Relaxed surfaces of GaLiO2 (Pmc21)

Miller indices refer to the conventional cell with roughly a = 3.1 Å, b = 5.5 Å, c = 5.0 Å. A slab's termination, or an adsorbate's site, needn't be the most stable one. Unless it was free, the lattice is the bulk crystal's, which may come from another functional.

A (110) slab (8 Ga, 8 Li and 16 O atoms), relaxed in r2SCAN+rVV10:
32
Lattice="4.9805 0 0 0 6.288 0 0 0 23.0493" pbc="T T F"
O 0.638 0.038 7.077
Li 2.436 0.047 7.08
O 0.63 3.238 7.085
Ga 2.355 3.158 7.441
Li 0.018 1.553 7.83
O 3.16 4.702 7.825
Ga 0.049 4.859 7.829
O 3.068 1.619 8.025
O 0.567 4.705 9.66
Ga 2.489 1.553 9.815
O 0.651 1.672 9.787
Li 2.515 4.796 9.763
Li 0.039 0.018 10.606
O 3.131 3.126 10.56
Ga 0.007 3.218 10.565
O 3.059 0.059 10.705
O 0.569 3.216 12.345
Li 2.529 3.257 12.444
O 0.641 0.149 12.49
Ga 2.497 0.057 12.485
Ga 4.979 1.722 13.234
O 3.141 1.603 13.263
Li 0.025 4.767 13.287
O 3.058 4.858 13.389
O 0.578 1.656 15.024
Li 2.508 1.722 15.22
Ga 2.539 4.704 15.22
O 0.67 4.86 15.224
Ga 4.845 0.117 15.608
O 3.12 0.037 15.965
O 3.128 3.237 15.972
Li 4.926 3.228 15.97

A (110) slab (12 Ga, 12 Li and 24 O atoms), relaxed in r2SCAN+rVV10 with the first 16 atoms held:
48
Lattice="4.9805 0 0 0 6.288 0 0 0 28.4171" pbc="T T F"
Ga 2.491 0.086 12.419
O 0.554 3.193 12.398
Li 2.513 3.24 12.424
O 0.641 0.165 12.463
O 3.131 1.603 13.27
Ga 0.001 1.682 13.314
Li 0.023 4.816 13.309
O 3.044 4.863 13.335
O 0.554 1.686 15.082
Li 2.513 1.734 15.108
O 0.641 4.947 15.147
Ga 2.491 4.868 15.103
O 3.131 0.096 15.954
Ga 0.001 0.175 15.998
Li 0.023 3.31 15.993
O 3.044 3.357 16.019
O 0.644 0.042 7.105
Li 2.44 0.055 7.08
O 0.631 3.254 7.081
Ga 2.359 3.178 7.42
Li 0.023 1.57 7.832
O 3.163 4.715 7.827
Ga 0.054 4.863 7.857
O 3.073 1.638 8
O 0.568 4.697 9.688
Ga 2.49 1.575 9.783
O 0.654 1.689 9.784
Li 2.517 4.792 9.756
Li 0.047 0.033 10.598
O 3.134 3.129 10.562
Ga 0.012 3.213 10.614
O 3.068 0.075 10.663
O 0.578 0.187 17.754
Li 2.537 0.228 17.819
Ga 2.503 3.337 17.803
O 0.643 3.421 17.855
O 3.144 4.861 18.634
Ga 0 4.975 18.634
Li 0.027 1.757 18.661
O 3.058 1.853 18.729
O 0.582 4.912 20.417
Ga 2.544 1.687 20.56
O 0.673 1.835 20.59
Li 2.514 4.98 20.585
Ga 4.849 3.372 20.997
O 3.134 0.219 21.312
Li 4.931 0.207 21.337
O 3.121 3.296 21.336
